Relaxed structures from a DFT study of these cases:
- tetrakis(ethylmethylamido)hafnium adsorbed on bare C54-TiSi2(001)
- the reaction Hf(NEtMe)4 → Hf(NEtMe)3* + NEtMe* (with further changes of bonds; Hf(NEtMe)4 = tetrakis(ethylmethylamido)hafnium) on bare C54-TiSi2(001)
- the reaction Hf(NEtMe)4 → C12H31HfN4* + H* (by C-H scission, with further changes of bonds; Hf(NEtMe)4 = tetrakis(ethylmethylamido)hafnium) on bare C54-TiSi2(001)

They can include metastable forms and reference structures, such as a clean host or a free molecule. Learned potentials proposed many of the starting structures, and made any amorphous part.

A slab (C12H32HfN4Si64Ti32), relaxed in r2SCAN+rVV10 with the first 48 atoms held:
145
Lattice="12.5473 0 0 -1.763 12.492 0 0 0 30" pbc="T T F"
Si 4.962 0.254 6
Ti 2.242 0.781 6
Si 12.07 1.307 6
Si 9.447 1.816 6
Ti 6.727 2.342 6
Si 4.008 2.869 6
Si 1.384 3.377 6
Ti 11.212 3.904 6
Si 8.493 4.43 6
Si 5.869 4.939 6
Ti 3.15 5.465 6
Si 0.43 5.992 6
Si 10.354 6.5 6
Ti 7.634 7.027 6
Si 4.915 7.553 6
Si 2.292 8.062 6
Ti -0.428 8.588 6
Si 9.4 9.115 6
Si 6.776 9.623 6
Ti 4.057 10.15 6
Si 1.338 10.676 6
Si -1.286 11.184 6
Ti 8.542 11.711 6
Si 5.822 12.238 6
Ti 0 0 8.127
Si 9.828 0.527 8.127
Si 7.204 1.035 8.127
Ti 4.485 1.562 8.127
Si 1.765 2.088 8.127
Si 11.689 2.596 8.127
Ti 8.97 3.123 8.127
Si 6.25 3.65 8.127
Si 3.627 4.158 8.127
Ti 0.907 4.684 8.127
Si 10.735 5.211 8.127
Si 8.112 5.719 8.127
Ti 5.392 6.246 8.127
Si 2.673 6.773 8.127
Si 0.049 7.281 8.127
Ti 9.877 7.808 8.127
Si 7.158 8.334 8.127
Si 4.534 8.842 8.127
Ti 1.814 9.369 8.127
Si -0.905 9.896 8.127
Si 9.019 10.404 8.127
Ti 6.299 10.93 8.127
Si 3.58 11.457 8.127
Si 0.956 11.965 8.127
Si 3.526 0.528 10.247
Si 8.085 2.015 10.231
Si 1.842 5.724 10.243
Ti -0.88 6.255 10.242
Si 6.316 7.308 10.244
Ti 8.082 9.372 10.23
Si 2.745 10.421 10.247
Si 9.874 11.437 10.245
Ti 4.516 12.467 10.239
Si 0.897 1.099 10.297
Ti 10.744 1.583 10.344
Si 5.421 2.526 10.273
Ti 2.723 3.114 10.3
Si -0.035 3.683 10.342
Si 4.483 5.209 10.251
Si 8.954 6.797 10.337
Ti 3.609 7.812 10.324
Si 0.891 8.33 10.265
Si 10.814 8.817 10.276
Si 5.354 9.93 10.28
Ti 0.021 10.942 10.32
Si 7.247 11.91 10.28
Si 9.882 4.194 10.38
Ti 7.165 4.673 10.351
Si 11.236 0.064 12.324
Si 7.585 3.035 12.322
Ti 5.009 3.871 12.32
Si 2.173 4.539 12.31
Si 6.669 6.204 12.345
Ti 8.538 0.685 12.381
Si 3.389 1.726 12.357
Si -0.425 5.098 12.443
Si 4.152 6.319 12.403
Ti 1.462 7.035 12.394
Si 11.248 7.561 12.36
Si 8.499 8.212 12.431
Ti 5.775 8.616 12.386
Si 3.078 9.282 12.368
Si 0.522 9.471 12.387
Ti 10.384 10.135 12.39
Si 7.639 10.574 12.442
Si 4.908 11.231 12.426
Ti 2.196 11.703 12.382
Si -0.493 12.419 12.375
Si 5.862 1.105 12.515
Si 10.164 2.967 12.528
Ti 0.365 2.411 12.616
Ti 9.454 5.627 12.664
H 1.428 5.948 14.442
N 0.363 2.49 14.747
H 8.085 3.828 14.662
N 9.338 5.555 14.786
H 9.981 8.586 14.798
H 11.528 0.885 14.871
H 2.423 2.046 14.933
H 2.029 3.758 14.917
H 9.065 1.909 14.996
Hf 11.265 4.152 14.959
H 7.222 5.344 14.969
H 0.658 0.428 15.194
C 8.144 4.782 15.185
C -0.093 1.217 15.341
C 1.704 2.792 15.311
H 0.762 7.388 15.276
H 11.262 7.483 15.309
C 1.097 6.343 15.42
H 8.25 7.188 15.533
C 10.275 7.863 15.561
C 9.25 6.749 15.676
N -0.024 5.519 15.853
H 3.101 6.966 15.87
C 9.279 1.954 16.07
H 8.168 4.568 16.261
C 2.32 6.359 16.332
H 9.627 0.957 16.381
H 12.258 1.314 16.411
N 10.282 2.964 16.352
H 2.715 5.355 16.485
H 10.333 8.394 16.514
H 8.321 2.14 16.576
H 9.255 6.374 16.711
C 1.81 2.809 16.831
H 2.83 3.085 17.111
C -0.43 5.868 17.21
H 1.608 1.833 17.272
H 1.132 3.542 17.269
H 2.094 6.793 17.307
H -0.493 6.956 17.34
H 11.124 5.469 17.435
C 10.671 2.905 17.755
H 11.623 3.424 17.897
H 10.864 1.856 18.034
H 0.257 5.482 17.976
H 9.445 4.535 18.511
H 8.691 2.948 18.659
C 9.64 3.481 18.725
H 9.996 3.403 19.755

A slab (C12H32HfN4Si64Ti32), relaxed in r2SCAN+rVV10 with the first 48 atoms held:
145
Lattice="12.5473 0 0 -1.763 12.492 0 0 0 30" pbc="T T F"
Si 4.962 0.254 6
Ti 2.242 0.781 6
Si 12.07 1.307 6
Si 9.447 1.816 6
Ti 6.727 2.342 6
Si 4.008 2.869 6
Si 1.384 3.377 6
Ti 11.212 3.904 6
Si 8.493 4.43 6
Si 5.869 4.939 6
Ti 3.15 5.465 6
Si 0.43 5.992 6
Si 10.354 6.5 6
Ti 7.634 7.027 6
Si 4.915 7.553 6
Si 2.292 8.062 6
Ti -0.428 8.588 6
Si 9.4 9.115 6
Si 6.776 9.623 6
Ti 4.057 10.15 6
Si 1.338 10.676 6
Si -1.286 11.184 6
Ti 8.542 11.711 6
Si 5.822 12.238 6
Ti 0 0 8.127
Si 9.828 0.527 8.127
Si 7.204 1.035 8.127
Ti 4.485 1.562 8.127
Si 1.765 2.088 8.127
Si 11.689 2.596 8.127
Ti 8.97 3.123 8.127
Si 6.25 3.65 8.127
Si 3.627 4.158 8.127
Ti 0.907 4.684 8.127
Si 10.735 5.211 8.127
Si 8.112 5.719 8.127
Ti 5.392 6.246 8.127
Si 2.673 6.773 8.127
Si 0.049 7.281 8.127
Ti 9.877 7.808 8.127
Si 7.158 8.334 8.127
Si 4.534 8.842 8.127
Ti 1.814 9.369 8.127
Si -0.905 9.896 8.127
Si 9.019 10.404 8.127
Ti 6.299 10.93 8.127
Si 3.58 11.457 8.127
Si 0.956 11.965 8.127
Si 3.568 0.499 10.22
Si 9.87 4.222 10.243
Si 1.86 5.727 10.242
Ti 11.66 6.269 10.233
Si 6.317 7.293 10.245
Si 0.88 8.315 10.247
Ti 8.095 9.365 10.24
Si 9.863 11.416 10.24
Ti 6.264 0.002 10.295
Si 0.903 1.023 10.259
Ti 2.665 3.129 10.331
Si -0.032 3.722 10.273
Ti 7.195 4.68 10.297
Si 4.486 5.173 10.31
Si 8.928 6.823 10.286
Ti 3.605 7.801 10.293
Si 10.824 8.808 10.283
Si 5.369 9.893 10.254
Si 2.747 10.385 10.263
Ti 0.025 10.917 10.316
Si 7.222 11.934 10.337
Ti 10.767 1.568 10.354
Si 8.052 2.077 10.36
Si 5.415 2.604 10.352
Si 11.262 0.028 12.337
Si 3.168 1.603 12.288
Ti 0.387 2.366 12.31
Si 10.316 3.16 12.346
Si 2.02 4.556 12.348
Si 6.692 6.119 12.308
Si 5.009 11.083 12.323
Ti 9.413 5.553 12.399
Si 4.091 6.405 12.374
Ti 1.409 7.036 12.394
Si 11.264 7.495 12.422
Si 8.507 8.138 12.443
Ti 5.802 8.577 12.393
Si 3.102 9.211 12.4
Si 0.542 9.467 12.361
Ti 10.382 10.106 12.396
Ti 2.203 11.68 12.354
Si -0.536 12.374 12.428
Si 5.758 1.303 12.465
Si 7.734 3.345 12.472
Si -0.471 5.084 12.471
Si 7.663 10.515 12.458
Ti 8.475 0.71 12.617
Ti 5.009 3.937 12.65
H 8.925 4.827 14.521
H 3.599 11.996 14.602
H 3.573 2.069 14.68
N 8.479 0.726 14.76
H 2.705 3.619 14.793
N 4.835 3.796 14.761
H 10.581 0.49 14.851
H 10.005 2.153 14.862
Hf 6.771 2.302 14.904
H 5.409 6.889 14.951
H 5.544 11.462 14.959
C 3.6 3.065 15.119
H 6.717 5.719 15.066
C 9.806 1.159 15.263
H 7.256 11.233 15.299
C 6.413 11.93 15.412
H 2.078 12.486 15.366
C 5.81 6.07 15.55
C 8.889 4.745 15.623
C 3.151 12.278 15.566
H 10.837 3.758 15.663
C 4.798 4.951 15.706
H 3.787 5.384 15.652
N 7.942 3.682 15.932
H 10.877 5.497 15.923
N 5.568 1.004 16.036
H 8.504 5.706 15.995
H 2.784 10.201 15.99
C 10.316 4.586 16.142
H 3.52 2.952 16.205
H 6.079 6.473 16.529
C 3.219 11.067 16.495
H 6.207 12.063 16.478
H 4.88 4.536 16.722
C 9.973 1.168 16.779
H 4.249 10.826 16.762
H 10.895 1.694 17.036
H 10.048 0.158 17.184
H 10.339 4.43 17.222
H 9.146 1.677 17.271
H 3.971 1.138 17.423
C 5.049 1.344 17.353
C 7.639 3.709 17.357
H 2.657 11.23 17.416
H 5.169 2.406 17.575
H 7.029 2.851 17.648
H 7.101 4.624 17.649
H 8.542 3.649 17.976
H 5.536 0.78 18.161

A slab (C12H32HfN4Si64Ti32), relaxed in r2SCAN+rVV10 with the first 48 atoms held:
145
Lattice="12.5473 0 0 -1.763 12.492 0 0 0 30" pbc="T T F"
Si 4.962 0.254 6
Ti 2.242 0.781 6
Si 12.07 1.307 6
Si 9.447 1.816 6
Ti 6.727 2.342 6
Si 4.008 2.869 6
Si 1.384 3.377 6
Ti 11.212 3.904 6
Si 8.493 4.43 6
Si 5.869 4.939 6
Ti 3.15 5.465 6
Si 0.43 5.992 6
Si 10.354 6.5 6
Ti 7.634 7.027 6
Si 4.915 7.553 6
Si 2.292 8.062 6
Ti -0.428 8.588 6
Si 9.4 9.115 6
Si 6.776 9.623 6
Ti 4.057 10.15 6
Si 1.338 10.676 6
Si -1.286 11.184 6
Ti 8.542 11.711 6
Si 5.822 12.238 6
Ti 0 0 8.127
Si 9.828 0.527 8.127
Si 7.204 1.035 8.127
Ti 4.485 1.562 8.127
Si 1.765 2.088 8.127
Si 11.689 2.596 8.127
Ti 8.97 3.123 8.127
Si 6.25 3.65 8.127
Si 3.627 4.158 8.127
Ti 0.907 4.684 8.127
Si 10.735 5.211 8.127
Si 8.112 5.719 8.127
Ti 5.392 6.246 8.127
Si 2.673 6.773 8.127
Si 0.049 7.281 8.127
Ti 9.877 7.808 8.127
Si 7.158 8.334 8.127
Si 4.534 8.842 8.127
Ti 1.814 9.369 8.127
Si -0.905 9.896 8.127
Si 9.019 10.404 8.127
Ti 6.299 10.93 8.127
Si 3.58 11.457 8.127
Si 0.956 11.965 8.127
Si 8.069 2.05 10.249
Si 9.868 4.202 10.23
Si 4.481 5.174 10.219
Ti 8.08 9.366 10.243
Ti 4.52 12.488 10.242
Si 3.528 0.565 10.257
Si 0.901 1.105 10.31
Ti 10.753 1.551 10.315
Si 5.424 2.534 10.277
Ti 2.696 3.127 10.27
Ti 7.176 4.681 10.347
Ti 11.656 6.251 10.251
Si 8.936 6.823 10.3
Si 6.302 7.31 10.253
Ti 3.616 7.813 10.325
Si 0.914 8.276 10.295
Si 10.826 8.798 10.269
Si 5.353 9.94 10.281
Si 2.718 10.43 10.255
Ti 0.023 10.942 10.341
Si 9.885 11.425 10.255
Si 7.248 11.914 10.281
Si -0.019 3.672 10.365
Si 1.841 5.714 10.353
Si 10.228 3.041 12.272
Si 4.166 6.292 12.284
Si 11.223 0.011 12.367
Ti 8.568 0.713 12.367
Si 3.33 1.821 12.354
Si 7.691 3.133 12.386
Ti 5.07 3.896 12.351
Ti 9.312 5.456 12.427
Si 6.687 6.226 12.4
Si 11.138 7.537 12.375
Ti 5.798 8.649 12.368
Si 3.132 9.344 12.378
Si 0.582 9.465 12.374
Ti 10.418 10.109 12.381
Ti 2.186 11.747 12.376
Si -0.527 12.435 12.408
Si 5.864 1.188 12.47
Si 2.265 4.392 12.45
Si -0.495 5.111 12.452
Si 8.523 8.192 12.465
Si 7.706 10.549 12.472
Si 4.892 11.311 12.47
Ti 1.408 6.96 12.647
Ti 0.413 2.455 12.658
H 9.755 4.473 14.315
H 9.321 6.253 14.458
H 10.117 2.007 14.554
H 3.637 7.352 14.603
H 3.871 4.857 14.668
N 0.394 2.65 14.885
N 1.631 6.675 14.852
H 2.516 2.895 14.955
C 9.687 5.341 14.996
H 12.17 0.698 15.131
H 1.974 1.231 15.146
H -0.106 7.876 15.09
Hf 0.297 4.897 15.156
H 1.409 8.768 15.238
C 3.049 6.756 15.318
C 1.738 2.272 15.398
C 0.912 7.819 15.472
C 12.015 1.694 15.569
C 10.537 2.015 15.565
C 3.759 5.444 15.585
H 8.88 5.09 15.699
N 10.938 5.567 15.67
H 10.549 8.302 15.891
H 10.317 2.99 16.002
H 4.76 5.648 15.975
H 10.008 1.255 16.145
H 3.067 7.349 16.24
H 8.981 7.585 16.237
H 3.222 4.829 16.305
H 1.778 2.385 16.488
H -0.209 1.611 16.614
H 0.872 7.719 16.564
C 9.996 7.703 16.618
C 10.681 6.362 16.878
N 0.81 4.828 17.18
H 11.66 3.575 17.341
H -0.919 6.531 17.389
H 9.932 8.271 17.549
H 10.047 5.78 17.568
H 2.226 6.311 17.552
C -0.066 3.951 17.951
C 1.627 5.593 18.104
H 0.457 3.085 18.374
H 3.184 4.101 18.385
H -0.522 4.498 18.791
H 0.97 6.187 18.767
C 2.554 4.758 18.989
H 3.205 5.412 19.572
H 1.997 4.137 19.691

A slab (C12H32HfN4Si64Ti32), relaxed in r2SCAN+rVV10 with the first 48 atoms held:
145
Lattice="12.5473 0 0 -1.763 12.492 0 0 0 30" pbc="T T F"
Si 4.962 0.254 6
Ti 2.242 0.781 6
Si 12.07 1.307 6
Si 9.447 1.816 6
Ti 6.727 2.342 6
Si 4.008 2.869 6
Si 1.384 3.377 6
Ti 11.212 3.904 6
Si 8.493 4.43 6
Si 5.869 4.939 6
Ti 3.15 5.465 6
Si 0.43 5.992 6
Si 10.354 6.5 6
Ti 7.634 7.027 6
Si 4.915 7.553 6
Si 2.292 8.062 6
Ti -0.428 8.588 6
Si 9.4 9.115 6
Si 6.776 9.623 6
Ti 4.057 10.15 6
Si 1.338 10.676 6
Si -1.286 11.184 6
Ti 8.542 11.711 6
Si 5.822 12.238 6
Ti 0 0 8.127
Si 9.828 0.527 8.127
Si 7.204 1.035 8.127
Ti 4.485 1.562 8.127
Si 1.765 2.088 8.127
Si 11.689 2.596 8.127
Ti 8.97 3.123 8.127
Si 6.25 3.65 8.127
Si 3.627 4.158 8.127
Ti 0.907 4.684 8.127
Si 10.735 5.211 8.127
Si 8.112 5.719 8.127
Ti 5.392 6.246 8.127
Si 2.673 6.773 8.127
Si 0.049 7.281 8.127
Ti 9.877 7.808 8.127
Si 7.158 8.334 8.127
Si 4.534 8.842 8.127
Ti 1.814 9.369 8.127
Si -0.905 9.896 8.127
Si 9.019 10.404 8.127
Ti 6.299 10.93 8.127
Si 3.58 11.457 8.127
Si 0.956 11.965 8.127
Si 5.427 2.588 10.225
Ti 2.681 3.124 10.248
Si 9.876 4.195 10.245
Si 4.487 5.183 10.241
Ti -0.865 6.24 10.238
Si 0.912 8.291 10.246
Si 2.736 10.423 10.234
Si 9.883 11.428 10.25
Si 3.543 0.59 10.274
Si 0.897 1.071 10.257
Ti 10.765 1.565 10.323
Si 8.056 2.054 10.306
Si -0.045 3.694 10.279
Ti 7.176 4.688 10.286
Si 1.852 5.675 10.278
Si 8.936 6.796 10.253
Si 6.307 7.319 10.296
Ti 3.597 7.807 10.334
Si 10.815 8.78 10.29
Ti 8.091 9.379 10.277
Ti 4.511 12.484 10.304
Si 5.375 9.905 10.379
Ti 0.034 10.929 10.351
Si 7.228 11.961 10.373
Si 11.286 0.058 12.336
Si 5.592 1.356 12.283
Si 10.237 3.081 12.337
Si 4.079 6.272 12.341
Si 8.642 8.036 12.325
Si 3.032 9.318 12.331
Ti 2.123 11.721 12.34
Ti 0.383 2.405 12.376
Si 7.661 3.294 12.371
Ti 4.989 3.87 12.373
Ti 9.352 5.497 12.39
Si 6.648 6.071 12.362
Ti 1.413 6.961 12.37
Si 0.522 9.366 12.379
Ti 10.445 10.103 12.394
Si -0.497 12.475 12.399
Si 3.084 1.925 12.485
Si 2.283 4.311 12.463
Si -0.497 5.046 12.46
Si 11.235 7.415 12.454
Si 7.701 10.64 12.491
Si 4.924 11.188 12.523
Ti 8.494 0.786 12.642
Ti 5.92 8.614 12.639
H 9.737 9.378 14.372
H 6.074 0.67 14.635
H 10.967 1.515 14.707
H 3.823 8.677 14.708
N 8.2 0.87 14.775
N 5.943 8.651 14.777
H -1.25 10.213 14.811
H 9.502 11.832 14.825
H 6.649 2.329 14.875
H 7.079 6.856 14.891
Hf 6.371 10.95 15.014
C 6.826 1.276 15.141
H 4.516 7.095 15.078
H 3.198 10.637 15.055
H 8.761 2.831 15.238
C 4.63 8.176 15.244
C 10.304 9.901 15.165
H 7.947 8.321 15.319
C 6.99 7.809 15.432
C 9.005 1.821 15.602
C 9.513 11.11 15.641
C 10.507 1.681 15.685
H 10.471 9.138 15.928
H 2.965 12.097 16.007
H 10.918 2.612 16.083
N 8.148 10.838 16.061
C 3.35 11.061 16.055
H 6.665 1.181 16.219
H 10.799 0.872 16.347
H 4.488 8.384 16.306
N 4.779 11.099 16.328
H 10.067 11.585 16.465
H 8.616 1.775 16.631
H 1.45 10.304 16.716
C 6.744 7.463 16.9
H 5.981 6.691 17.008
C 2.488 10.3 17.059
H 2.805 9.262 17.165
H 7.669 7.073 17.329
C 8.146 10.388 17.445
H 6.433 8.322 17.493
H 8.738 9.472 17.583
C 5.051 11.656 17.644
H 6.07 12.051 17.707
H 7.14 10.168 17.797
H 6.136 0.001 17.871
H 2.512 10.766 18.045
H 8.568 11.158 18.109
H 4.932 10.92 18.452

A slab (C12H32HfN4Si64Ti32), relaxed in r2SCAN+rVV10 with the first 48 atoms held:
145
Lattice="12.5473 0 0 -1.763 12.492 0 0 0 30" pbc="T T F"
Si 4.962 0.254 6
Ti 2.242 0.781 6
Si 12.07 1.307 6
Si 9.447 1.816 6
Ti 6.727 2.342 6
Si 4.008 2.869 6
Si 1.384 3.377 6
Ti 11.212 3.904 6
Si 8.493 4.43 6
Si 5.869 4.939 6
Ti 3.15 5.465 6
Si 0.43 5.992 6
Si 10.354 6.5 6
Ti 7.634 7.027 6
Si 4.915 7.553 6
Si 2.292 8.062 6
Ti -0.428 8.588 6
Si 9.4 9.115 6
Si 6.776 9.623 6
Ti 4.057 10.15 6
Si 1.338 10.676 6
Si -1.286 11.184 6
Ti 8.542 11.711 6
Si 5.822 12.238 6
Ti 0 0 8.127
Si 9.828 0.527 8.127
Si 7.204 1.035 8.127
Ti 4.485 1.562 8.127
Si 1.765 2.088 8.127
Si 11.689 2.596 8.127
Ti 8.97 3.123 8.127
Si 6.25 3.65 8.127
Si 3.627 4.158 8.127
Ti 0.907 4.684 8.127
Si 10.735 5.211 8.127
Si 8.112 5.719 8.127
Ti 5.392 6.246 8.127
Si 2.673 6.773 8.127
Si 0.049 7.281 8.127
Ti 9.877 7.808 8.127
Si 7.158 8.334 8.127
Si 4.534 8.842 8.127
Ti 1.814 9.369 8.127
Si -0.905 9.896 8.127
Si 9.019 10.404 8.127
Ti 6.299 10.93 8.127
Si 3.58 11.457 8.127
Si 0.956 11.965 8.127
Si 3.568 0.489 10.221
Si 9.909 4.138 10.244
Ti 7.17 4.681 10.243
Si 8.976 6.733 10.237
Ti 3.616 7.807 10.242
Ti 10.757 1.55 10.259
Si 8.034 2.139 10.295
Si 5.398 2.62 10.256
Ti 2.704 3.123 10.342
Si -0.002 3.613 10.302
Si 4.446 5.256 10.28
Si 1.812 5.758 10.251
Ti -0.878 6.249 10.295
Si 6.341 7.233 10.283
Si 0.858 8.377 10.265
Si 10.789 8.882 10.307
Ti 8.078 9.365 10.311
Si 5.395 9.861 10.252
Si 2.752 10.347 10.276
Ti 0.022 10.941 10.293
Si 9.858 11.45 10.35
Si 7.21 11.987 10.253
Ti 4.507 12.49 10.344
Si 0.93 1.007 10.39
Si 3.265 1.585 12.3
Si 10.261 2.91 12.296
Si 8.565 7.843 12.315
Si 7.545 10.846 12.34
Si 11.195 0.293 12.419
Ti 8.44 0.795 12.401
Si 5.793 1.537 12.409
Ti 4.883 3.958 12.366
Si 2.214 4.671 12.361
Si -0.352 4.857 12.374
Ti 9.486 5.429 12.383
Ti 1.294 7.074 12.391
Si 11.137 7.641 12.383
Ti 5.907 8.532 12.374
Si 0.629 9.652 12.375
Si 5.031 10.959 12.384
Ti 2.41 11.694 12.358
Si 7.618 3.482 12.456
Si 6.782 5.87 12.464
Si 4.013 6.619 12.46
Si 3.187 9.002 12.463
Ti 0.424 2.326 12.645
Ti 10.293 10.156 12.643
Si -0.334 12.151 12.59
H 9.383 1.49 14.29
H 2.59 1.407 14.717
N 0.628 2.258 14.782
H 2.558 3.179 14.833
H 10.587 3.476 14.842
N 10.263 10.212 14.765
H 6.841 12.421 14.772
H 8.873 7.751 14.857
Hf 12.319 0.063 15
H -0.207 9.866 15.005
H 8.173 10.266 14.999
C 9.138 0.83 15.148
C 2.059 2.251 15.155
H 0.482 4.324 15.17
H 11.354 8.431 15.219
H 7.298 1.885 15.424
C -1.155 9.51 15.404
C 9.035 9.834 15.516
H 0.921 11.578 15.504
C 0.085 3.391 15.597
N 10.417 0.432 15.735
C 11.137 3.52 15.785
C 8.802 8.348 15.768
C 8.163 1.607 16.03
H 2.17 2.183 16.242
H 10.928 4.491 16.243
H 7.797 8.214 16.175
H 8.606 2.525 16.416
H 10.754 2.738 16.435
H 9.509 7.94 16.493
H -1.163 9.685 16.488
H 9.08 10.301 16.506
C 0.657 11.832 16.535
H 0.529 3.31 16.599
N -0.698 12.351 16.612
H 3.148 0.088 16.883
H 7.802 1.012 16.869
C 10.224 0.036 17.126
H 0.804 10.924 17.136
H 7.643 11.802 17.231
H 9.356 12.048 17.52
H 9.997 0.889 17.78
H -0.07 1.131 17.829
C 0.844 0.531 17.886
H 1.659 1.251 18.07
H 10.765 11.329 18.944
C -1 12.078 19.084
H -0.057 11.548 19.229
H 0.549 0.142 19.999

A slab (C12H32HfN4Si64Ti32), relaxed in r2SCAN+rVV10 with the first 48 atoms held:
145
Lattice="12.5473 0 0 -1.763 12.492 0 0 0 30" pbc="T T F"
Si 4.962 0.254 6
Ti 2.242 0.781 6
Si 12.07 1.307 6
Si 9.447 1.816 6
Ti 6.727 2.342 6
Si 4.008 2.869 6
Si 1.384 3.377 6
Ti 11.212 3.904 6
Si 8.493 4.43 6
Si 5.869 4.939 6
Ti 3.15 5.465 6
Si 0.43 5.992 6
Si 10.354 6.5 6
Ti 7.634 7.027 6
Si 4.915 7.553 6
Si 2.292 8.062 6
Ti -0.428 8.588 6
Si 9.4 9.115 6
Si 6.776 9.623 6
Ti 4.057 10.15 6
Si 1.338 10.676 6
Si -1.286 11.184 6
Ti 8.542 11.711 6
Si 5.822 12.238 6
Ti 0 0 8.127
Si 9.828 0.527 8.127
Si 7.204 1.035 8.127
Ti 4.485 1.562 8.127
Si 1.765 2.088 8.127
Si 11.689 2.596 8.127
Ti 8.97 3.123 8.127
Si 6.25 3.65 8.127
Si 3.627 4.158 8.127
Ti 0.907 4.684 8.127
Si 10.735 5.211 8.127
Si 8.112 5.719 8.127
Ti 5.392 6.246 8.127
Si 2.673 6.773 8.127
Si 0.049 7.281 8.127
Ti 9.877 7.808 8.127
Si 7.158 8.334 8.127
Si 4.534 8.842 8.127
Ti 1.814 9.369 8.127
Si -0.905 9.896 8.127
Si 9.019 10.404 8.127
Ti 6.299 10.93 8.127
Si 3.58 11.457 8.127
Si 0.956 11.965 8.127
Si 0.901 1.074 10.231
Si 8.055 2.061 10.225
Ti 11.66 6.244 10.241
Ti 8.095 9.365 10.243
Si 9.882 11.418 10.25
Ti 6.275 0.002 10.263
Ti 10.753 1.558 10.345
Ti 2.685 3.125 10.255
Si -0.035 3.701 10.295
Si 9.875 4.194 10.251
Ti 7.191 4.695 10.302
Si 4.496 5.143 10.299
Si 1.858 5.675 10.267
Si 8.929 6.817 10.284
Si 6.302 7.3 10.262
Ti 3.603 7.815 10.347
Si 0.913 8.307 10.259
Si 10.825 8.79 10.282
Si 5.342 9.933 10.257
Si 2.713 10.478 10.308
Ti 0.018 10.922 10.315
Si 7.236 11.904 10.282
Si 3.557 0.55 10.365
Si 5.42 2.587 10.362
Si 7.726 3.212 12.285
Si -0.522 12.404 12.28
Si 11.257 0.003 12.389
Ti 8.639 0.786 12.354
Ti 0.334 2.334 12.412
Si 10.245 3.1 12.383
Si 2.17 4.421 12.373
Ti 9.367 5.523 12.378
Si 6.711 6.195 12.398
Si 4.171 6.324 12.379
Ti 1.452 6.989 12.378
Ti 5.762 8.62 12.372
Si 3.044 9.318 12.406
Si 0.489 9.389 12.38
Ti 10.378 10.077 12.368
Si 5.14 11.195 12.352
Si 5.879 1.245 12.455
Si 3.1 1.975 12.456
Si -0.449 5.063 12.455
Si 11.29 7.421 12.475
Si 8.457 8.181 12.466
Si 7.677 10.553 12.474
Ti 5.051 3.831 12.665
Ti 2.217 11.823 12.657
H 0.773 1.366 14.346
H 0.32 3.144 14.421
H 8.2 2.367 14.585
H -0.636 11.483 14.644
N 5.28 3.475 14.893
N 2.213 12.006 14.85
H 4.345 12.134 14.862
C 0.715 2.263 14.988
H 3.593 4.766 15.043
Hf 3.864 1.768 15.176
H 7.153 4.397 15.214
H 3.717 10.525 15.171
H 5.149 5.572 15.267
H 1.387 10.116 15.29
H 6.995 1.352 15.368
C 7.535 2.295 15.449
C 3.542 11.591 15.361
C 4.587 4.653 15.472
H 1.687 5.316 15.482
N 1.982 2.548 15.604
C 6.614 3.503 15.564
C 1.274 11.153 15.638
C -0.191 11.524 15.643
H -0.068 2.041 15.729
H 0.104 4.709 15.94
H 1.406 0.03 16.051
H 8.17 2.245 16.337
C 1.132 4.83 16.287
H -0.732 10.813 16.272
H 3.604 11.76 16.442
H 6.417 3.668 16.631
H 4.5 4.556 16.563
C 1.767 3.503 16.698
H 1.621 11.167 16.68
H 1.109 5.506 17.145
H 6.341 1.374 17.224
N 4.229 1.5 17.227
H 2.722 3.688 17.185
H 1.118 3.041 17.46
H 2.208 1.186 17.664
C 5.507 1.397 17.916
C 3.171 1.13 18.171
H 3.305 0.075 18.467
H 5.559 0.471 18.511
H 5.681 2.23 18.611
H 3.089 3.032 19.232
C 3.117 1.963 19.452
H 2.218 1.71 20.018
H 3.975 1.775 20.098
